Relaxed structures from a DFT study of these cases:
- the reaction Zn(C2H5)* + Cl* + C2H6(g) → Zn(C2H5)2* + HCl(g) at a top Zn atom (originally bonded to 4 Cl) on δ-ZnCl2(100)
- the reaction Zn(C2H5)2* → Zn vacancy + Zn(C2H5)2(g) at a top Zn atom (originally bonded to 4 Cl) on δ-ZnCl2(100)
- the reaction Zn* + 2 Cl* → Zn vacancy + ZnCl2(g) at a top Zn atom (originally bonded to 4 Cl) on δ-ZnCl2(100)
- the reaction Zn* + 2 Cl* + 2 C2H6(g) → Zn vacancy + Zn(C2H5)2(g) + 2 HCl(g) at a top Zn atom (originally bonded to 4 Cl) on δ-ZnCl2(100)
- the vacancy left by removing a top Zn atom (originally bonded to 4 Cl) and 2 Cl on δ-ZnCl2(100)
- the etch reaction ZnCl2(s) + 2 C2H6(g) → Zn(C2H5)2(g) + 2 HCl(g) of bulk ZnCl2 (Pna21)
- a top Zn atom (originally bonded to 4 Cl) carrying 1 C2H5 (the surface has 1 Cl fewer) on δ-ZnCl2(100)
- a top Zn atom (originally bonded to 4 Cl) carrying 2 C2H5 (the surface has 2 Cl fewer) on δ-ZnCl2(100)

They can include metastable forms and reference structures, such as a clean host or a free molecule. Learned potentials proposed many of the starting structures, and made any amorphous part.

A slab (C4Cl46H10Zn24), relaxed in r2SCAN+rVV10 with the first 25 atoms held:
84
Lattice="14.2558 0 0 6.3256 12.7756 0 0 0 30" pbc="T T F"
Cl 6.195 4.799 6
Cl 2.006 2.344 6.452
Cl 12.91 4.214 7.251
Cl 17.442 6.959 7.283
Cl 15.6 10.086 7.442
Zn 5.166 5.854 7.519
Cl 10.482 6.869 7.508
Cl 8.412 10.094 7.647
Cl 7.174 0.684 7.755
Zn 14.795 3.113 7.762
Cl 14.066 0.387 8.644
Zn 17.054 8.763 8.643
Zn 15.07 12.024 8.582
Zn 12.102 5.801 8.713
Zn 9.831 8.683 8.748
Cl 10.554 0.621 8.873
Cl 4.771 3.65 9.021
Cl 8.427 3.988 9.052
Cl 6.236 7.026 9.148
Cl 18.858 10.069 9.106
Zn 7.963 11.846 9.054
Zn 6.776 2.445 9.185
Cl 13.71 7.322 9.242
Cl 11.514 10.148 9.256
Cl 3.399 0.429 9.473
Zn 18.568 12.203 9.763
Cl 15.33 3.508 9.914
Zn 3.092 2.545 10.193
Zn 7.919 5.898 10.185
Zn 13.228 9.247 10.439
Cl 11.52 4.568 10.546
Cl 16.627 7.679 10.633
Cl 14.666 11.068 10.595
Cl 9.348 7.594 10.703
Cl 7.477 10.67 10.942
Cl 6.305 1.326 11.112
Cl 18.71 12.606 12.003
Cl 7.142 5.144 12.201
Cl 5.492 8.402 12.304
Cl 9.421 2.197 12.381
Cl 3.542 3.087 12.388
Cl 14.621 5.529 12.393
Cl 10.814 11.663 12.502
Zn 12.413 5.076 12.585
Zn 17.503 8.202 12.646
Cl 13.393 8.776 12.623
Zn 8.632 11.332 12.753
Zn 7.345 1.628 13.102
Cl 1.129 0.415 13.452
Cl 16.466 10.028 13.493
Cl 10.999 6.464 13.656
Cl 12.655 3.145 13.814
Zn 18.075 11.542 13.932
Zn 2.477 2.083 14.108
Cl 8.566 9.543 14.183
Cl 13.779 12.437 14.236
Zn 10.586 2.404 14.307
Cl 17.476 6.578 14.256
Zn 6.462 8.676 14.308
Zn 7.659 4.885 14.407
Zn 15.412 5.645 14.501
Cl 6.315 3.008 14.609
Zn 12.34 8.086 14.638
H 4.207 1.398 14.719
H 11.088 10.098 14.746
Zn 11.557 12.053 14.743
Cl 10.914 0.395 15.33
Cl 5.327 10.433 15.276
H 3.003 0.211 15.447
C 4.007 0.641 15.518
Cl 15.883 3.599 15.521
Cl 9.472 4.022 15.51
Cl 6.848 6.737 15.493
C 11.765 9.755 15.55
H 12.713 10.308 15.588
Cl 13.968 6.789 15.782
H 10.144 9.08 16.822
C 4.287 1.22 16.9
C 11.065 9.659 16.902
H 5.318 1.562 16.983
H 3.638 2.064 17.149
H 10.802 10.633 17.325
H 11.704 9.154 17.628
H 4.13 0.454 17.66

A slab (C4Cl46H10Zn24), relaxed in r2SCAN+rVV10 with the first 25 atoms held:
84
Lattice="14.2558 0 0 6.3256 12.7756 0 0 0 30" pbc="T T F"
Cl 6.195 4.799 6
Cl 2.006 2.344 6.452
Cl 12.91 4.214 7.251
Cl 17.442 6.959 7.283
Cl 15.6 10.086 7.442
Zn 5.166 5.854 7.519
Cl 10.482 6.869 7.508
Cl 8.412 10.094 7.647
Cl 7.174 0.684 7.755
Zn 14.795 3.113 7.762
Cl 14.066 0.387 8.644
Zn 17.054 8.763 8.643
Zn 15.07 12.024 8.582
Zn 12.102 5.801 8.713
Zn 9.831 8.683 8.748
Cl 10.554 0.621 8.873
Cl 4.771 3.65 9.021
Cl 8.427 3.988 9.052
Cl 6.236 7.026 9.148
Cl 18.858 10.069 9.106
Zn 7.963 11.846 9.054
Zn 6.776 2.445 9.185
Cl 13.71 7.322 9.242
Cl 11.514 10.148 9.256
Cl 3.399 0.429 9.473
Zn 18.561 12.199 9.749
Cl 15.274 3.494 9.907
Zn 3.062 2.559 10.121
Zn 7.899 5.884 10.205
Zn 13.249 9.248 10.415
Cl 11.506 4.62 10.578
Cl 16.65 7.667 10.627
Cl 14.695 11.056 10.593
Cl 9.315 7.593 10.707
Cl 6.225 1.262 11.076
Cl 7.703 10.825 11.091
Cl 18.608 12.572 11.986
Cl 7.029 5.069 12.162
Cl 3.461 3.289 12.251
Cl 5.567 8.48 12.254
Cl 9.318 2.126 12.372
Cl 14.625 5.513 12.408
Zn 12.408 5.119 12.627
Zn 17.589 8.172 12.619
Cl 13.334 8.798 12.6
Zn 7.239 1.517 13.085
Zn 8.381 11.633 13.101
Cl 16.484 9.94 13.515
Cl 3.945 0.1 13.643
Cl 0.716 0.616 13.667
Cl 11.022 6.49 13.747
Zn 2.491 2.025 13.833
Cl 12.575 3.166 13.834
Zn 18.051 11.499 13.939
Cl 13.723 12.243 14.077
Cl 3.339 6.517 14.181
Cl 8.638 9.667 14.211
Zn 10.52 2.366 14.272
Zn 6.55 8.697 14.265
Zn 7.531 4.779 14.367
Zn 15.54 5.551 14.481
Cl 6.194 2.877 14.594
Zn 12.438 8.087 14.675
H 11.377 10.277 14.99
Cl 5.366 10.429 15.243
Cl 10.872 0.362 15.31
Cl 1.905 3.521 15.438
Cl 6.896 6.735 15.411
Cl 9.359 3.959 15.469
Zn 12.077 12.207 15.643
Cl 14.104 6.731 15.745
C 11.929 9.679 15.74
H 12.906 10.132 15.974
H 10.183 8.86 16.733
H 4.451 1.227 16.752
C 11.106 9.381 16.99
C 5.062 0.418 17.165
H 6.835 1.645 17.507
H 10.829 10.275 17.555
H 11.666 8.731 17.666
H 10.711 12.553 17.735
C 6.165 0.985 18.061
H 6.777 0.195 18.501
H 5.745 1.567 18.886

A slab (C4Cl46H10Zn24), relaxed in r2SCAN+rVV10 with the first 25 atoms held:
84
Lattice="14.2558 0 0 6.3256 12.7756 0 0 0 30" pbc="T T F"
Cl 6.195 4.799 6
Cl 2.006 2.344 6.452
Cl 12.91 4.214 7.251
Cl 17.442 6.959 7.283
Cl 15.6 10.086 7.442
Zn 5.166 5.854 7.519
Cl 10.482 6.869 7.508
Cl 8.412 10.094 7.647
Cl 7.174 0.684 7.755
Zn 14.795 3.113 7.762
Cl 14.066 0.387 8.644
Zn 17.054 8.763 8.643
Zn 15.07 12.024 8.582
Zn 12.102 5.801 8.713
Zn 9.831 8.683 8.748
Cl 10.554 0.621 8.873
Cl 4.771 3.65 9.021
Cl 8.427 3.988 9.052
Cl 6.236 7.026 9.148
Cl 18.858 10.069 9.106
Zn 7.963 11.846 9.054
Zn 6.776 2.445 9.185
Cl 13.71 7.322 9.242
Cl 11.514 10.148 9.256
Cl 3.399 0.429 9.473
Zn 18.566 12.204 9.765
Cl 15.317 3.509 9.915
Zn 3.082 2.549 10.152
Zn 7.913 5.893 10.193
Zn 13.227 9.249 10.44
Cl 11.517 4.569 10.545
Cl 16.625 7.674 10.629
Cl 14.668 11.066 10.595
Cl 9.339 7.593 10.703
Cl 7.506 10.705 10.975
Cl 6.296 1.312 11.099
Cl 18.731 12.615 12.001
Cl 7.109 5.115 12.189
Cl 5.499 8.402 12.286
Cl 9.402 2.174 12.374
Cl 3.544 3.094 12.354
Cl 14.614 5.522 12.397
Zn 12.401 5.085 12.586
Zn 17.513 8.213 12.632
Cl 13.398 8.758 12.617
Cl 10.833 11.715 12.618
Zn 8.665 11.326 12.806
Zn 7.325 1.596 13.099
Cl 16.481 10.041 13.478
Cl 1.121 0.38 13.569
Cl 10.981 6.462 13.657
Cl 12.634 3.146 13.807
Zn 18.098 11.542 13.929
Zn 2.296 2.218 13.967
Cl 17.466 6.595 14.249
Cl 8.585 9.479 14.165
Cl 13.803 12.414 14.237
Zn 10.567 2.387 14.298
Zn 6.469 8.648 14.296
Zn 7.594 4.831 14.403
Zn 15.382 5.723 14.51
Cl 6.253 2.954 14.596
Zn 12.284 8.124 14.61
H 3.694 1.151 14.873
H 11.039 10.178 14.924
Zn 11.606 12.141 14.885
Cl 10.945 0.393 15.333
Cl 5.357 10.426 15.258
Cl 15.84 3.647 15.503
Cl 9.428 3.993 15.492
Cl 6.798 6.698 15.478
C 11.785 9.751 15.617
H 12.735 10.306 15.605
C 4.025 0.586 15.782
Cl 13.939 6.835 15.789
H 8.673 11.966 16.009
H 4.554 1.331 16.379
C 9.179 12.765 16.553
H 2.098 0.736 16.818
H 10.267 9.065 17.003
C 11.227 9.584 17.026
H 11.074 10.534 17.544
H 9.54 12.333 17.488
H 11.906 8.989 17.639

A slab (C4Cl46H10Zn24), relaxed in r2SCAN+rVV10 with the first 25 atoms held:
84
Lattice="14.2558 0 0 6.3256 12.7756 0 0 0 30" pbc="T T F"
Cl 6.195 4.799 6
Cl 2.006 2.344 6.452
Cl 12.91 4.214 7.251
Cl 17.442 6.959 7.283
Cl 15.6 10.086 7.442
Zn 5.166 5.854 7.519
Cl 10.482 6.869 7.508
Cl 8.412 10.094 7.647
Cl 7.174 0.684 7.755
Zn 14.795 3.113 7.762
Cl 14.066 0.387 8.644
Zn 17.054 8.763 8.643
Zn 15.07 12.024 8.582
Zn 12.102 5.801 8.713
Zn 9.831 8.683 8.748
Cl 10.554 0.621 8.873
Cl 4.771 3.65 9.021
Cl 8.427 3.988 9.052
Cl 6.236 7.026 9.148
Cl 18.858 10.069 9.106
Zn 7.963 11.846 9.054
Zn 6.776 2.445 9.185
Cl 13.71 7.322 9.242
Cl 11.514 10.148 9.256
Cl 3.399 0.429 9.473
Zn 18.572 12.202 9.763
Cl 15.355 3.561 9.904
Zn 7.897 5.885 10.199
Zn 3.111 2.531 10.282
Zn 13.285 9.281 10.343
Cl 11.513 4.401 10.433
Cl 16.621 7.671 10.63
Cl 14.75 11.022 10.603
Cl 9.394 7.537 10.694
Cl 7.572 10.643 10.939
Cl 6.296 1.294 11.079
Cl 18.623 12.48 12.02
Cl 7.129 5.112 12.2
Cl 5.597 8.424 12.279
Cl 9.368 2.153 12.374
Cl 3.436 3.018 12.452
Zn 12.308 4.67 12.497
Cl 14.436 5.709 12.465
Zn 17.643 8.118 12.601
Cl 12.96 9.166 12.629
Cl 10.726 11.877 12.615
Zn 8.528 11.402 12.862
Zn 7.264 1.554 13.112
Cl 1.057 0.441 13.467
Cl 11.163 6.283 13.64
Cl 16.481 9.808 13.561
Cl 12.655 2.885 13.77
Zn 13.17 7.31 13.82
Cl 3.45 6.306 13.994
Zn 18.059 11.4 13.965
Cl 8.658 9.522 14.178
Cl 13.824 12.374 14.183
Zn 2.877 1.711 14.348
Zn 10.524 2.232 14.306
Zn 6.575 8.639 14.308
Zn 7.625 4.787 14.416
Zn 15.71 5.403 14.491
Zn 11.774 11.209 14.536
Cl 6.274 2.955 14.619
H 4.963 0.596 15.239
Cl 10.87 0.25 15.348
Cl 5.347 10.333 15.284
Cl 15.79 3.446 15.459
Cl 9.499 3.942 15.459
Cl 6.899 6.685 15.479
C 3.94 0.673 15.633
Cl 14.424 6.98 15.625
H 11.715 8.906 15.567
H 9.816 12.445 15.627
C 11.805 9.917 15.99
H 13.976 9.943 16.257
H 10.903 10.052 16.594
C 13.063 10.05 16.847
C 3.985 1.212 17.06
H 4.443 2.202 17.095
H 13.112 11.032 17.325
H 2.981 1.306 17.479
H 13.098 9.298 17.641
H 4.558 0.561 17.728
